Relaxed structures: Al0.125Ga0.875N/Al0.375Ga0.625N on GaN(0001)

Each layer is strained to the substrate's lattice, and an alloy is one quasirandom cell.

A superlattice of the two layers (Al11Ga37N48), relaxed in r2SCAN:
96
Lattice="6.364 0 0 -3.182 5.5114 0 0 0 30.7069" pbc="T T T"
N 1.549 4.569 0.619
N 3.181 1.836 0.662
N -0.002 1.88 0.678
N -1.555 4.57 0.675
Ga 1.588 0.916 1.28
Ga 4.772 0.908 1.272
Al 0.004 3.677 1.275
Ga 3.173 3.679 1.271
N 1.59 0.918 3.229
N 4.772 0.914 3.224
N 0.003 3.677 3.171
N 3.178 3.676 3.227
Ga -0.001 1.844 3.841
Ga -1.585 4.589 3.846
Ga 3.182 1.836 3.856
Ga 1.584 4.59 3.854
N -0.001 1.839 5.794
N 3.182 1.835 5.813
N -1.587 4.592 5.804
N 1.586 4.593 5.809
Ga 1.585 0.919 6.44
Ga 4.777 0.92 6.443
Ga -0.001 3.67 6.443
Ga 3.182 3.676 6.434
N 1.552 0.938 8.403
N 4.811 0.938 8.404
N -0.001 3.632 8.398
N 3.182 3.677 8.385
Al 0 1.84 9.014
Ga 3.181 1.835 9.006
Ga -1.587 4.593 9.014
Ga 1.586 4.592 9.014
N 0.001 1.879 10.914
N 3.182 1.837 10.954
N -1.556 4.574 10.97
N 1.556 4.574 10.97
Ga 1.582 0.922 11.57
Ga 4.782 0.922 11.568
Al 0 3.668 11.561
Ga 3.182 3.678 11.575
N 1.586 0.918 13.526
N 4.779 0.918 13.521
N 0 3.67 13.457
N 3.183 3.678 13.526
Ga 3.184 1.837 14.14
Ga -1.58 4.585 14.144
Ga 1.58 4.587 14.139
Ga -0.001 1.849 14.154
N 3.186 1.838 16.089
N -0.002 1.882 16.113
N -1.552 4.566 16.109
N 1.552 4.569 16.099
Ga 1.592 0.917 16.705
Ga 4.773 0.912 16.718
Al 0.004 3.676 16.725
Ga 3.179 3.676 16.717
N 1.595 0.919 18.649
N 0.037 3.696 18.627
N 4.772 0.878 18.672
N 3.148 3.693 18.675
Ga 0.001 1.84 19.266
Ga 3.184 1.836 19.289
Ga -1.586 4.591 19.272
Al 1.589 4.592 19.27
N 0.002 1.798 21.215
N -1.621 4.614 21.225
N 1.624 4.614 21.168
N 3.183 1.835 21.251
Al 1.589 0.92 21.804
Al 4.778 0.914 21.792
Ga 0.007 3.674 21.797
Al 3.178 3.678 21.781
N 1.553 0.939 23.697
N 4.812 0.936 23.686
N 0.002 3.636 23.737
N 3.18 3.68 23.666
Al -0.001 1.835 24.321
Ga 3.185 1.839 24.304
Ga -1.594 4.594 24.323
Ga 1.594 4.597 24.324
N -0.003 1.878 26.221
N 3.185 1.84 26.254
N -1.559 4.572 26.277
N 1.558 4.575 26.27
Ga 1.583 0.922 26.864
Ga 4.781 0.919 26.875
Al 0.003 3.67 26.863
Ga 3.179 3.679 26.884
N 1.587 0.919 28.809
N 4.777 0.878 28.83
N 0.037 3.692 28.763
N 3.147 3.697 28.837
Ga -0.001 1.849 29.431
Ga 3.183 1.837 29.426
Ga -1.58 4.586 29.425
Al 1.581 4.587 29.423
